Relaxed point defects in HgSi6O12 (Cmc21)

Each is one defect in a periodic cell, named by the atoms that it adds and removes. Nearby atoms may have rearranged, and its site needn't be the most stable one. Unless it was free, the lattice is the bulk crystal's, which may come from another functional.

One interstitial O atom (Hg4O49Si24, charge +3, atomic moments summing to 0.7 μB), loosely relaxed in r2SCAN:
77
Lattice="0 0 -10.076 7.0134 -8.6576 0 -7.0134 -8.6576 0" pbc="T T T"
Hg -0.23 -15.703 -9.404
Si 0.05 -12.526 -8.846
Si -0.007 -6.567 -8.838
Si -2.829 -13.638 -8.72
Si 2.944 -13.636 -8.715
Si -2.856 -7.805 -8.668
Si 2.88 -7.792 -8.694
O -1.189 -13.594 -8.626
O 1.328 -13.498 -8.644
O -1.281 -7.506 -8.551
O 1.327 -7.424 -8.565
O 3.805 -6.5 -8.36
O -3.72 -6.491 -8.3
O -0.014 -11.329 -7.789
O -0.029 -5.289 -7.84
O -3.465 -12.581 -7.676
O 3.624 -12.58 -7.69
O -3.221 -9.002 -7.636
O 3.234 -8.976 -7.65
Si 0.016 -10.797 -6.261
Si 0.029 -4.769 -6.324
Si -2.821 -9.467 -6.159
Si 2.877 -9.468 -6.168
Si -2.869 -3.672 -6.196
Si 2.955 -3.699 -6.2
O 1.353 -3.845 -6.114
O -1.281 -9.874 -6.01
O 1.353 -9.932 -6.018
O -1.27 -3.834 -6.027
O 3.88 -10.741 -5.782
O -3.78 -10.776 -5.75
O -0.011 -12.066 -5.274
O 0.058 -6.01 -5.298
O 3.696 -4.658 -5.153
O -3.668 -4.597 -5.158
O -3.232 -8.33 -5.096
O 3.252 -8.316 -5.106
Hg -5.194 -10.363 -3.983
Hg 5.325 -10.331 -3.969
Si 0.028 -6.534 -3.767
Si 0.004 -12.541 -3.729
Si -2.864 -13.639 -3.631
Si 2.908 -13.597 -3.636
Si -2.844 -7.756 -3.629
Si 2.869 -7.788 -3.623
O 1.305 -7.474 -3.486
O -1.283 -7.431 -3.512
O -1.28 -13.475 -3.444
O 1.33 -13.402 -3.429
O -3.745 -6.47 -3.302
O 3.756 -6.497 -3.265
O -0.037 -11.227 -2.787
O 0.038 -5.242 -2.793
O 0.086 -1.508 -2.814
O -3.665 -12.586 -2.675
O 3.74 -12.586 -2.668
O -3.247 -8.962 -2.61
O 3.279 -9.007 -2.622
Si -0.005 -10.689 -1.268
Si 0.028 -4.747 -1.252
Si -2.866 -9.456 -1.102
Si 2.888 -9.488 -1.113
Si -2.83 -3.636 -1.13
Si 2.92 -3.637 -1.132
Hg 0.035 -0.276 -1.094
O -1.299 -9.777 -0.977
O 1.323 -9.822 -0.998
O -1.236 -3.778 -0.997
O 1.348 -3.876 -0.944
O 3.812 -10.764 -0.778
O -3.791 -10.745 -0.809
O -0.016 -11.97 -0.269
O -0.039 -6.037 -0.284
O -3.25 -13.258 -0.146
O -3.27 -8.281 -0.078
O 3.267 -8.289 -0.103
O -3.584 -4.663 -0.14

Hg in place of one O atom (Hg5O47Si24, charge -2), relaxed in r2SCAN:
76
Lattice="0 0 -10.076 7.0134 -8.6576 0 -7.0134 -8.6576 0" pbc="T T T"
O 3.12 -13.251 -10.04
Hg 0.534 -15.393 -9.704
Si -0.107 -12.783 -8.691
Si -2.496 -7.793 -8.674
Si 0.213 -6.576 -8.741
Si 3.933 -4.887 -8.683
O -0.863 -7.775 -8.631
Si 3.15 -7.744 -8.607
Si 2.732 -13.937 -8.541
O -1.799 -12.626 -8.55
O 1.638 -7.226 -8.415
O 4.134 -6.479 -8.41
O -2.925 -6.3 -8.349
Hg -0.001 -0.915 -8.298
O 0.275 -11.392 -7.777
O -0.049 -5.372 -7.701
O 3.283 -12.644 -7.57
O -3.01 -8.916 -7.63
O 2.833 -4.334 -7.625
O 3.41 -8.911 -7.525
Hg 0.594 -14.916 -6.703
Si 0.129 -10.798 -6.311
Si -2.832 -9.623 -6.205
Si -0.197 -4.749 -6.224
Si 2.658 -3.714 -6.156
Si 3.914 -12.332 -6.147
O -3.894 -10.833 -6.077
O 1.243 -9.627 -6.099
Si 2.851 -9.431 -6.1
O -1.486 -3.815 -6.137
O -1.328 -10.157 -6.008
O 1.091 -3.862 -5.803
O 3.58 -10.806 -5.695
O 0.364 -11.93 -5.173
O -0.314 -5.996 -5.191
O -3.148 -8.533 -5.059
O 3.535 -4.573 -5.1
Hg 0.022 -0.248 -5.081
O 3.196 -8.26 -5.041
O -3.659 -4.694 -5.023
Si 0.123 -12.538 -3.704
Si -0.129 -6.546 -3.69
Si -2.89 -13.543 -3.631
O -1.307 -13.283 -3.596
Si -2.863 -7.977 -3.582
Si 2.856 -7.697 -3.576
O 1.308 -7.239 -3.505
Si -4.128 -5.121 -3.549
O 1.289 -13.605 -3.378
O -1.286 -7.631 -3.403
O -3.758 -6.673 -3.304
O 3.806 -6.427 -3.262
O 0.189 -11.31 -2.659
O -0.261 -5.316 -2.659
O -3.629 -12.568 -2.573
O -3.23 -9.136 -2.526
O 3.105 -8.878 -2.52
O -3.344 -4.189 -2.497
Hg -0.068 -0.346 -1.741
Si -0.091 -4.727 -1.162
O 1.151 -3.697 -1.166
Si 0.079 -10.839 -1.106
Si 2.759 -3.62 -1.108
O -1.301 -10.023 -0.952
Si -2.836 -9.574 -1.021
Si 2.86 -9.486 -1.044
Si -3.014 -3.748 -0.971
O 3.73 -10.815 -0.859
O 1.287 -9.785 -0.834
O -1.423 -3.96 -0.729
O -3.811 -10.804 -0.622
O 0.128 -12.104 -0.151
O 0.21 -5.965 -0.165
O 3.276 -4.759 -0.092
O 3.343 -8.359 -0.001
O -3.014 -8.305 -0.049

Hg in place of one O atom (Hg5O47Si24, charge -4), loosely relaxed in r2SCAN:
76
Lattice="0 0 -10.076 7.0134 -8.6576 0 -7.0134 -8.6576 0" pbc="T T T"
O -3.385 -8.392 -10.005
O 1.891 -6.444 -9.032
Si 0.224 -6.584 -8.878
O 1.364 -13.691 -8.818
Si 3.06 -7.522 -8.773
Si -4.041 -5.162 -8.777
Si 0.247 -12.532 -8.678
Si -2.718 -13.571 -8.611
Hg -0.046 -1.214 -8.576
O 4.307 -6.528 -8.46
Si -2.853 -8.084 -8.438
O -1.204 -13.142 -8.347
O -3.641 -6.608 -8.252
Hg -0.489 -8.677 -7.993
O -0.171 -5.255 -7.911
O 3.616 -12.672 -7.822
O 2.921 -8.58 -7.576
O 3.324 -4.155 -7.558
O 0.709 -11.585 -7.496
O -3.752 -9.159 -7.497
Si 4.059 -12.184 -6.353
Si -0.024 -10.528 -6.394
Si -0.188 -4.852 -6.366
O 3.794 -10.609 -6.195
Si 2.799 -9.327 -6.15
Hg 0.077 -16.595 -6.06
O -1.743 -10.627 -6.071
Si -3.115 -9.787 -6.141
O -1.385 -3.801 -6.099
Si 2.764 -3.816 -6.078
O 1.226 -4.226 -5.937
O -4.207 -10.919 -5.686
O 1.348 -9.752 -5.654
O 3.225 -13.036 -5.258
O -0.384 -6.085 -5.312
O 0.106 -11.778 -5.164
O -3.11 -8.582 -5.052
O 3.389 -8.25 -5.075
O 3.628 -4.732 -5.061
Si 2.888 -13.59 -3.786
Si 0.064 -12.451 -3.753
Si -0.074 -6.566 -3.806
Si -2.841 -7.863 -3.657
Si -2.823 -13.643 -3.577
Si 2.917 -7.752 -3.626
O 1.366 -7.282 -3.645
O -3.629 -6.455 -3.63
O 1.312 -13.479 -3.516
O -1.256 -13.368 -3.493
O -1.253 -7.599 -3.401
Hg -0.077 -0.909 -3.353
O 3.852 -6.516 -3.171
O -0.086 -5.286 -2.814
O 3.691 -12.687 -2.708
O -3.611 -12.669 -2.562
O 0.125 -11.327 -2.587
O 3.137 -8.958 -2.578
O -3.373 -8.828 -2.49
Si -0.076 -4.767 -1.27
Si -2.893 -3.691 -1.19
Si -0.036 -10.654 -1.134
O -1.475 -9.939 -1.084
Si 2.797 -9.476 -1.087
O -1.282 -3.695 -1.104
Si 2.889 -3.673 -1.069
O 1.193 -9.607 -0.975
Si -3.025 -9.465 -1.045
O 1.338 -4.061 -0.953
O 3.535 -10.888 -0.815
O -3.969 -10.758 -0.824
Hg -0.026 -16.31 -0.738
O -0.295 -6.015 -0.296
O -3.496 -4.814 -0.201
O 0.125 -11.823 -0.051
O -3.192 -13.138 -0.025
O 3.341 -8.384 -0.042

Hg in place of one O atom (Hg5O47Si24, charge -1, atomic moments summing to 0.4 μB), loosely relaxed in r2SCAN:
76
Lattice="0 0 -10.076 7.0134 -8.6576 0 -7.0134 -8.6576 0" pbc="T T T"
O 3.102 -13.129 -10.003
O 3.704 -4.627 -10.047
Si 0.255 -12.611 -8.778
Si 0.087 -6.664 -8.773
Si -2.726 -13.667 -8.584
Si 2.458 -13.736 -8.577
Si 3.01 -7.829 -8.606
Si -2.758 -7.737 -8.628
O -1.136 -13.474 -8.477
O -1.134 -7.674 -8.516
O 1.456 -7.435 -8.445
Hg -0.128 -0.947 -8.383
O 3.95 -6.562 -8.286
O -3.37 -6.304 -8.316
O 0.058 -11.26 -7.829
O -0.02 -5.374 -7.817
O 3.328 -9.025 -7.57
O -3.24 -8.894 -7.594
O -3.532 -12.73 -7.534
O 3.073 -12.643 -7.448
Hg 0.859 -15.318 -6.586
Si -0.128 -4.683 -6.369
Si 0.023 -10.72 -6.32
O -1.479 -3.817 -6.318
O 1.187 -3.761 -6.18
Si 3.925 -12.351 -6.133
O 1.249 -9.703 -6.051
Si -2.895 -9.486 -6.141
Si 2.851 -9.484 -6.094
Si 2.797 -3.631 -6.144
O -1.349 -9.925 -6.03
O -3.853 -10.75 -5.837
O 3.627 -10.825 -5.658
O 0.127 -11.955 -5.274
O -0.152 -5.823 -5.219
O -3.174 -8.333 -5.051
O 3.201 -8.277 -5.079
Hg -0.123 -0.523 -5.055
O -3.528 -4.719 -4.961
O 3.384 -4.597 -4.992
Si 0.016 -12.503 -3.761
Si -0.059 -6.412 -3.722
Si -2.95 -13.588 -3.569
O -1.362 -13.326 -3.592
Si -2.876 -7.826 -3.555
Si 2.834 -7.737 -3.607
O 1.281 -7.29 -3.555
Si 2.87 -13.712 -3.514
O 1.274 -13.463 -3.455
O -1.333 -7.353 -3.424
O -3.872 -6.614 -3.195
O 3.79 -6.487 -3.241
O 0.034 -11.242 -2.744
O -0.031 -5.185 -2.669
O 3.092 -8.931 -2.564
O 3.644 -12.788 -2.451
O -3.662 -12.65 -2.468
O -3.144 -9.051 -2.542
Hg -0.152 -0.556 -1.942
Si 0.029 -10.794 -1.183
Si 2.887 -9.503 -1.072
Si -0.02 -4.781 -1.101
Si -2.837 -9.506 -1.023
Si 2.883 -3.651 -0.961
O -1.281 -9.9 -0.896
O 1.331 -9.89 -0.873
Si -2.963 -3.705 -0.942
O 3.852 -10.76 -0.826
O 1.288 -3.871 -0.803
O -3.785 -10.762 -0.651
O -1.379 -4.009 -0.719
O 0.009 -12.101 -0.257
O 0.091 -6.151 -0.235
Hg 0.825 -15.67 0.001
O -3.147 -8.27 -0.038
O 3.282 -8.333 -0.033

Hg in place of one O atom (Hg5O47Si24, charge -3, atomic moments summing to 0.2 μB), loosely relaxed in r2SCAN:
76
Lattice="0 0 -10.076 7.0134 -8.6576 0 -7.0134 -8.6576 0" pbc="T T T"
O -3.378 -8.401 -10.002
O 1.905 -6.451 -9.041
Si 0.243 -6.559 -8.928
O 1.359 -13.683 -8.825
Si 3.07 -7.525 -8.766
Si -4.045 -5.147 -8.77
Si 0.236 -12.533 -8.692
Si -2.72 -13.575 -8.606
Hg -0.008 -1.206 -8.573
Si -2.904 -8.069 -8.432
O 4.313 -6.533 -8.448
O -1.206 -13.142 -8.337
O -3.668 -6.598 -8.228
Hg -0.468 -8.611 -7.937
O -0.185 -5.293 -7.91
O 3.603 -12.657 -7.813
O 2.893 -8.569 -7.566
O 3.322 -4.159 -7.558
O 0.694 -11.545 -7.545
O -3.748 -9.175 -7.488
Si -0.016 -10.552 -6.383
Si -0.196 -4.859 -6.37
Si 4.045 -12.182 -6.341
O 3.776 -10.607 -6.185
Hg 0.087 -16.574 -6.097
O -1.729 -10.602 -6.067
Si -3.123 -9.796 -6.122
Si 2.789 -9.322 -6.143
O -1.391 -3.802 -6.116
Si 2.761 -3.833 -6.076
O 1.216 -4.23 -5.95
O -4.203 -10.936 -5.676
O 1.327 -9.738 -5.656
O -0.39 -6.114 -5.341
O 3.225 -13.044 -5.249
O 0.124 -11.811 -5.184
O -3.094 -8.577 -5.052
O 3.378 -8.251 -5.066
O 3.622 -4.748 -5.06
Si 2.892 -13.597 -3.777
Si 0.065 -12.466 -3.764
Si -0.075 -6.556 -3.818
Si -2.831 -7.86 -3.654
Si -2.821 -13.654 -3.577
Si 2.912 -7.748 -3.616
O 1.366 -7.262 -3.65
O -3.637 -6.467 -3.621
O 1.316 -13.481 -3.504
O -1.251 -13.385 -3.505
O -1.244 -7.596 -3.403
Hg -0.047 -0.907 -3.341
O 3.864 -6.525 -3.158
O -0.098 -5.256 -2.85
O 3.697 -12.694 -2.704
O -3.592 -12.667 -2.561
O 0.097 -11.314 -2.619
O 3.106 -8.959 -2.569
O -3.347 -8.838 -2.49
Si -0.072 -4.748 -1.303
Si -0.036 -10.665 -1.158
Si -2.896 -3.695 -1.185
Si 2.789 -9.48 -1.074
O -1.282 -3.686 -1.105
Si 2.9 -3.68 -1.072
O -1.448 -9.906 -1.021
Si -3.012 -9.47 -1.044
O 1.339 -4.044 -0.973
O 1.182 -9.618 -0.939
O 3.521 -10.896 -0.811
O -3.945 -10.765 -0.819
Hg -0.004 -16.335 -0.733
O -0.28 -6.011 -0.336
O -3.485 -4.825 -0.192
O 0.101 -11.824 -0.064
O -3.193 -13.148 -0.022
O 3.34 -8.39 -0.029

Si in place of one Hg atom (Hg3O48Si25, charge +2), loosely relaxed in r2SCAN:
76
Lattice="0 0 -10.076 7.0134 -8.6576 0 -7.0134 -8.6576 0" pbc="T T T"
O 3.222 -8.33 -10.055
Hg -6.317 -8.531 -9.998
O 3.529 -4.661 -10.029
Si -0.012 -12.653 -8.758
Si -2.792 -7.867 -8.652
Si -0.015 -6.508 -8.69
Si -2.944 -13.673 -8.556
Si 2.826 -13.699 -8.631
Si 2.824 -7.833 -8.575
O -1.338 -13.515 -8.522
O 1.246 -7.469 -8.524
O 1.237 -13.657 -8.437
O -1.353 -7.379 -8.272
O -3.988 -6.714 -8.339
O 3.701 -6.536 -8.182
O 0.083 -11.384 -7.771
Si -5.312 -7.92 -7.685
O 0.053 -5.245 -7.705
O 3.117 -9.041 -7.553
O -3.348 -4.23 -7.561
O -3.609 -12.633 -7.511
O -3.554 -8.867 -7.533
Si -0.079 -10.767 -6.289
O -1.402 -9.822 -6.322
Si -0.003 -4.723 -6.175
Si 2.773 -9.562 -6.069
Si -2.936 -9.501 -6.064
Si -2.892 -3.745 -6.074
O -1.292 -3.776 -5.986
Si 2.882 -3.671 -6.018
O 1.185 -9.855 -5.92
O 1.294 -3.825 -5.887
O 3.582 -10.927 -5.79
O -3.832 -10.758 -5.696
O -0.285 -11.96 -5.222
Hg -6.285 -7.92 -5.157
O -0.063 -6.006 -5.195
O 3.212 -8.424 -5.022
O -3.16 -8.29 -5.044
O -3.518 -4.812 -5.038
O 3.647 -4.637 -4.994
O 1.2 -13.613 -3.757
Si -0.058 -12.593 -3.749
Si 0.009 -6.563 -3.679
Si 2.803 -13.731 -3.606
Si 2.861 -7.873 -3.549
Si -2.858 -7.814 -3.517
O 1.293 -7.497 -3.466
Si 4.073 -5.028 -3.487
O -1.312 -7.437 -3.363
O -1.357 -13.429 -3.3
O -3.846 -6.59 -3.161
O 3.778 -6.586 -3.221
O 0.233 -11.387 -2.717
O 0.061 -5.312 -2.666
Hg 0.149 -17.092 -2.585
O -3.207 -9.06 -2.551
O 3.354 -12.677 -2.52
O 3.19 -9.043 -2.489
O 3.23 -4.088 -2.478
Si 0.079 -10.877 -1.198
Si -0.1 -4.76 -1.165
Si 3.995 -12.355 -1.078
Si -2.851 -9.652 -1.102
O -1.426 -3.859 -1.069
O -1.346 -10.16 -0.989
Si 2.818 -9.513 -0.996
Si 2.76 -3.699 -0.988
O 1.233 -9.814 -0.856
O 1.168 -3.838 -0.799
O -3.899 -10.797 -0.697
O 3.635 -10.859 -0.627
O 0.151 -12.157 -0.204
O -0.216 -6.01 -0.131
O -3.026 -8.425 -0.03
O -3.661 -4.783 -0.031

Si in place of one Hg atom (Hg3O48Si25, charge -2), loosely relaxed in r2SCAN:
76
Lattice="0 0 -10.076 7.0134 -8.6576 0 -7.0134 -8.6576 0" pbc="T T T"
Si 0.04 -12.549 -8.784
Si 2.87 -7.84 -8.754
Si 0.007 -6.491 -8.82
Si -2.846 -13.698 -8.703
Si -2.844 -7.82 -8.681
O 1.315 -7.383 -8.66
Si 2.928 -13.663 -8.62
O -1.258 -13.479 -8.604
O 1.344 -13.439 -8.482
O -1.294 -7.397 -8.543
O 3.778 -6.556 -8.383
Hg -0.377 -0.574 -8.364
O -3.792 -6.567 -8.349
O -0.024 -11.264 -7.822
O 3.116 -9.104 -7.834
O 0.035 -5.251 -7.785
O -3.589 -12.694 -7.676
O -3.118 -9.03 -7.656
O -3.275 -4.096 -7.579
Si 0.194 -10.649 -6.316
Si 0.058 -4.695 -6.264
Si -2.728 -9.507 -6.162
Si 3.297 -9.392 -6.177
Si 2.969 -3.674 -6.173
O 1.506 -9.821 -6.148
Si 5.668 -8.68 -6.138
Si -2.855 -3.713 -6.058
O -1.147 -9.752 -6.023
O -1.246 -3.823 -5.964
O 1.371 -3.791 -6.046
O -3.57 -10.837 -5.822
O 3.548 -10.981 -5.617
O 0.073 -11.945 -5.315
O 0.1 -5.973 -5.258
O 2.858 -8.092 -5.183
O -3.169 -8.339 -5.134
O -3.458 -4.879 -5.085
O 3.659 -4.699 -5.14
Hg -0.458 -0.584 -3.884
Si 0.058 -12.537 -3.827
Si -2.822 -13.677 -3.654
Si 2.793 -7.731 -3.65
Si -0.021 -6.461 -3.726
O -1.231 -13.468 -3.575
O 1.365 -13.436 -3.555
Si -2.861 -7.845 -3.635
Si -4.074 -5.08 -3.614
O -1.315 -7.395 -3.524
O 1.277 -7.271 -3.253
O -3.829 -6.628 -3.214
O 3.782 -6.511 -3.233
O 0.015 -11.306 -2.768
O -0.173 -5.157 -2.779
O 3.143 -9.006 -2.713
O -3.536 -12.627 -2.635
O -3.111 -9.075 -2.624
O -3.311 -4.112 -2.57
Si -0.04 -4.655 -1.253
Si 0.032 -10.784 -1.244
Si 2.842 -9.451 -1.2
Si -2.841 -9.535 -1.107
O 1.339 -3.862 -1.058
Si 2.93 -3.672 -1.148
Si -2.885 -3.63 -1.093
Hg 0.015 -0.547 -1.058
O 1.276 -9.803 -1.012
O -1.291 -9.931 -0.926
O -1.285 -3.697 -0.924
O -3.76 -10.803 -0.755
O 3.688 -10.771 -0.839
O 0.107 -12.056 -0.253
O -0.085 -5.927 -0.258
O 3.197 -8.229 -0.221
O -3.161 -8.317 -0.106
O 3.665 -4.672 -0.121
O -3.594 -4.625 -0.036

Si in place of one Hg atom (Hg3O48Si25, charge +1, atomic moments summing to 0.3 μB), loosely relaxed in r2SCAN:
76
Lattice="0 0 -10.076 7.0134 -8.6576 0 -7.0134 -8.6576 0" pbc="T T T"
Hg -6.671 -8.865 -9.65
Si -0.009 -12.558 -8.749
Si -0.061 -6.525 -8.73
Si -2.877 -13.655 -8.608
Si 2.894 -13.674 -8.605
O -1.269 -13.548 -8.568
Si -2.905 -7.839 -8.607
Si 2.818 -7.79 -8.611
O 1.245 -7.436 -8.523
O 1.327 -13.392 -8.409
O -1.375 -7.406 -8.398
O -3.929 -6.609 -8.307
O 3.717 -6.507 -8.228
O -0.126 -11.289 -7.756
O -0.002 -5.252 -7.74
O -3.523 -12.606 -7.562
O -3.308 -9 -7.557
O 3.147 -8.998 -7.595
O -3.237 -4.139 -7.588
Si -6.204 -7.87 -7.316
Si -0.075 -10.751 -6.233
Si 0.039 -4.735 -6.212
Si -2.89 -9.471 -6.064
Si 2.833 -9.539 -6.11
Si -2.825 -3.69 -6.092
Si 2.953 -3.662 -6.07
O 1.279 -9.934 -5.96
O -1.31 -9.748 -5.985
O 1.357 -3.844 -5.978
O -1.225 -3.776 -5.925
O 3.756 -10.826 -5.819
O -3.741 -10.783 -5.679
O -0.186 -12.015 -5.234
O 0.017 -6.018 -5.229
Hg -6.615 -9.132 -5.096
O 3.198 -8.371 -5.06
O -3.278 -8.273 -5.052
O -3.548 -4.693 -5.057
O 3.681 -4.675 -5.053
Si -0.034 -12.574 -3.726
Si 0.001 -6.569 -3.71
Si 2.856 -13.655 -3.595
O 1.253 -13.538 -3.629
Si 2.864 -7.85 -3.573
Si -2.884 -7.792 -3.558
Si -2.906 -13.684 -3.538
O -1.31 -7.469 -3.456
O 1.301 -7.471 -3.438
O -1.328 -13.446 -3.332
O 3.788 -6.574 -3.237
O -3.771 -6.505 -3.171
O 0.123 -11.318 -2.721
O -0.011 -5.299 -2.709
O -3.248 -9 -2.552
O 3.471 -12.602 -2.537
O 3.21 -9.034 -2.53
O 3.267 -4.067 -2.544
Hg 0.048 -0.747 -2.341
Si 0.022 -10.779 -1.204
Si -0.076 -4.747 -1.196
Si 4.047 -12.306 -1.06
Si -2.891 -9.547 -1.079
O -1.347 -9.969 -0.977
Si 2.829 -9.482 -1.029
O -1.362 -3.79 -1.031
Si 2.819 -3.684 -1.044
O 1.25 -9.785 -0.901
O 1.223 -3.845 -0.885
O -3.859 -10.791 -0.743
O 3.686 -10.794 -0.641
O 0.065 -12.043 -0.198
O -0.156 -5.998 -0.177
O -3.191 -8.363 -0.022
O 3.204 -8.276 -0.025
O -3.633 -4.703 -0.03
O 3.593 -4.647 -0.011

Si in place of one Hg atom (Hg3O48Si25, charge -1, atomic moments summing to 0.3 μB), loosely relaxed in r2SCAN:
76
Lattice="0 0 -10.076 7.0134 -8.6576 0 -7.0134 -8.6576 0" pbc="T T T"
Si 0.041 -12.548 -8.786
Si 0.003 -6.486 -8.813
Si -2.846 -13.699 -8.694
Si -2.841 -7.823 -8.681
Si 2.869 -7.83 -8.747
Si 2.921 -13.672 -8.631
O -1.257 -13.481 -8.591
O 1.325 -7.361 -8.634
O 1.338 -13.447 -8.478
O -1.292 -7.4 -8.536
Hg 6.689 -9.043 -8.428
O -3.799 -6.574 -8.357
O 3.817 -6.572 -8.368
O -0.017 -11.259 -7.826
O 3.128 -9.093 -7.818
O 0.016 -5.235 -7.788
O -3.6 -12.708 -7.666
O -3.133 -9.029 -7.655
O -3.279 -4.106 -7.588
Si 0.165 -10.654 -6.317
Si 0.043 -4.684 -6.268
Si -2.745 -9.503 -6.159
Si 3.195 -9.437 -6.181
Si 2.957 -3.674 -6.167
O 1.473 -9.806 -6.137
Si 5.695 -8.897 -6.137
Si -2.869 -3.734 -6.068
O -1.163 -9.754 -6.023
O -1.254 -3.784 -5.979
O 1.354 -3.774 -6.048
O -3.587 -10.835 -5.82
O 3.526 -10.995 -5.635
O 0.073 -11.949 -5.32
O 0.072 -5.958 -5.264
O 2.935 -8.119 -5.182
O -3.182 -8.337 -5.129
O -3.454 -4.887 -5.083
O 3.643 -4.704 -5.136
Si 0.061 -12.539 -3.829
Hg 6.622 -9.09 -3.817
Si -2.824 -13.674 -3.651
Si 2.806 -7.736 -3.65
Si -0.025 -6.461 -3.733
O -1.23 -13.478 -3.592
O 1.363 -13.448 -3.569
Si -2.857 -7.848 -3.63
Si -4.072 -5.084 -3.608
O -1.309 -7.405 -3.525
O 1.291 -7.267 -3.296
O 3.816 -6.527 -3.253
O -3.824 -6.629 -3.205
O 0.02 -11.313 -2.77
O -0.167 -5.162 -2.778
O 3.152 -9.004 -2.705
O -3.538 -12.642 -2.622
O -3.117 -9.079 -2.622
O -3.314 -4.1 -2.575
Si -0.04 -4.663 -1.251
Si 0.032 -10.791 -1.246
Si 2.84 -9.456 -1.193
Si -2.838 -9.54 -1.107
O 1.33 -3.851 -1.054
Si 2.926 -3.677 -1.138
Si -2.886 -3.631 -1.094
Hg 0.074 -0.502 -1.096
O 1.277 -9.809 -1.01
O -1.292 -9.944 -0.926
O -1.282 -3.693 -0.927
O -3.769 -10.804 -0.753
O 3.704 -10.764 -0.833
O 0.108 -12.064 -0.255
O -0.079 -5.932 -0.255
O 3.198 -8.236 -0.207
O -3.161 -8.323 -0.105
O 3.653 -4.681 -0.109
O -3.602 -4.626 -0.045

Si in place of one O atom (Hg4O47Si25, charge -2), loosely relaxed in r2SCAN:
76
Lattice="0 0 -10.076 7.0134 -8.6576 0 -7.0134 -8.6576 0" pbc="T T T"
Si 0.193 -6.553 -8.818
Si 3.97 -4.9 -8.759
Si -0.049 -12.726 -8.728
Si -2.515 -7.812 -8.732
O -0.886 -7.745 -8.669
Si 3.133 -7.734 -8.677
Si 2.792 -13.863 -8.598
O -1.721 -12.697 -8.618
O 1.631 -7.18 -8.492
O 4.152 -6.493 -8.495
Hg -0.131 -0.835 -8.485
O -3.016 -6.349 -8.373
Si 0.758 -14.738 -8.154
O 0.29 -11.343 -7.83
O -0.079 -5.331 -7.799
O 3.397 -12.596 -7.672
O -3.012 -8.959 -7.709
O 2.893 -4.322 -7.697
O 3.385 -8.891 -7.589
Si 0.146 -10.773 -6.35
Si -2.817 -9.619 -6.262
Si -0.167 -4.741 -6.3
Si 3.942 -12.316 -6.201
Si 2.683 -3.723 -6.222
O -3.83 -10.86 -6.107
O -1.299 -10.103 -6.061
O 1.267 -9.619 -6.125
Si 2.873 -9.413 -6.15
O -1.467 -3.837 -6.126
O 1.104 -3.817 -5.932
O 3.61 -10.789 -5.766
Hg -0.212 -16.299 -5.732
O -0.196 -6.015 -5.294
O 0.347 -11.925 -5.235
O 3.491 -4.636 -5.16
O -3.155 -8.508 -5.144
O 3.22 -8.247 -5.092
O -3.699 -4.681 -5.118
Si 0.099 -12.557 -3.779
Si -0.083 -6.549 -3.778
Si -2.917 -13.561 -3.687
O -1.342 -13.27 -3.68
Si -2.851 -7.956 -3.667
Si 2.853 -13.777 -3.643
Si 2.876 -7.717 -3.617
O 1.255 -13.639 -3.48
O -1.28 -7.59 -3.51
O 1.316 -7.295 -3.537
O -3.753 -6.659 -3.381
O 3.79 -6.433 -3.273
Hg 0.324 -0.889 -3.221
O -0.208 -5.303 -2.764
O 0.182 -11.349 -2.708
O 3.608 -12.82 -2.587
O -3.652 -12.564 -2.645
O -3.166 -9.122 -2.605
O 3.133 -8.919 -2.584
Si -0.089 -4.731 -1.256
Si 0.085 -10.86 -1.164
O 1.154 -3.716 -1.177
Si 2.757 -3.61 -1.175
Si -2.828 -9.575 -1.094
Si 2.853 -9.497 -1.105
Si -3.024 -3.755 -1.066
O -1.31 -10.076 -0.974
O 3.698 -10.836 -0.88
O 1.272 -9.782 -0.915
O -1.431 -3.959 -0.863
Hg 0.012 -16.035 -0.76
O -3.829 -10.784 -0.704
O 0.157 -5.984 -0.257
O 0.191 -12.117 -0.193
O 3.325 -4.733 -0.162
O 3.158 -13.306 -0.052
O 3.312 -8.36 -0.066
O -3.008 -8.301 -0.123
